Relaxed surfaces of Pt8Y8O27 (Pmm2)

Miller indices refer to the conventional cell with roughly a = 7.2 Å, b = 7.1 Å, c = 10.2 Å. A slab's termination, or an adsorbate's site, needn't be the most stable one. Unless it was free, the lattice is the bulk crystal's, which may come from another functional.

A (011) slab (54 O, 16 Pt and 16 Y atoms), relaxed in r2SCAN with the first 37 atoms held:
86
Lattice="7.2264 0 0 0 12.4397 0 0 0 25.6502" pbc="T T F"
O 3.613 2.034 10.47
O 0 8.303 10.505
Y 1.772 3.033 11.167
Y 5.455 3.033 11.167
Y 0 6.19 11.206
Pt 3.613 6.175 11.223
Y 1.87 9.253 11.167
Y 5.356 9.253 11.167
Y 3.613 12.402 11.209
Pt 0 12.3 11.344
O 0 4.114 11.922
O 3.613 10.338 11.924
O 3.613 4.397 12.119
O 1.55 0.855 12.163
O 5.677 0.855 12.163
O 2.059 7.076 12.152
O 5.167 7.076 12.152
O 1.533 9.231 13.487
O 5.694 9.231 13.487
O 3.613 0.316 13.611
O 2.058 2.993 13.596
O 5.168 2.993 13.596
O 0 6.535 13.61
Pt 0 10.471 13.966
Pt 1.817 1.065 14.133
Pt 5.409 1.065 14.133
Y 0 4.159 14.117
Pt 3.613 4.17 14.097
Pt 1.791 7.289 14.136
Pt 5.436 7.289 14.136
Y 3.613 10.379 14.108
O 2.059 5.353 14.622
O 5.167 5.353 14.622
O 1.55 11.583 14.617
O 5.677 11.583 14.617
O 0 1.809 14.652
O 3.613 8.035 14.656
O 2.069 7.099 7.662
O 5.157 7.099 7.662
O 1.546 0.884 7.766
O 5.681 0.884 7.766
O 3.613 4.485 7.775
O 0 10.696 7.782
Pt 3.613 8.255 8.195
Pt 0 2.05 8.265
Y 3.613 2.065 8.282
Pt 1.854 5.254 8.307
Pt 5.372 5.254 8.307
Y 0 8.334 8.277
Pt 1.753 11.436 8.357
Pt 5.473 11.436 8.357
O 1.583 3.253 8.784
O 5.644 3.253 8.784
O 0 6.012 8.814
O 2.034 9.437 8.769
O 5.193 9.437 8.769
O 3.613 12.178 8.869
O 0 1.723 10.236
O 2.056 5.279 10.311
O 5.171 5.279 10.311
O 3.613 7.965 10.312
O 1.522 11.385 10.431
O 5.704 11.385 10.431
O 0 10.168 15.98
O 2.05 1.226 16.098
O 5.176 1.226 16.098
O 3.613 3.852 16.056
O 1.47 7.403 16.135
O 5.757 7.403 16.135
O 0 4.318 16.35
O 3.613 10.418 16.26
Pt 3.613 2.066 17.049
Y 1.971 5.05 16.98
Y 5.256 5.05 16.98
Pt 0 8.515 16.964
Y 0 2.104 17.143
Y 3.613 8.345 17.08
Y 1.83 11.504 17.107
Y 5.397 11.504 17.107
O 0 0.043 17.749
O 3.613 6.244 17.732
O 3.613 0.273 17.946
O 2.008 3.027 17.915
O 5.218 3.027 17.915
O 1.595 9.33 17.871
O 5.632 9.33 17.871
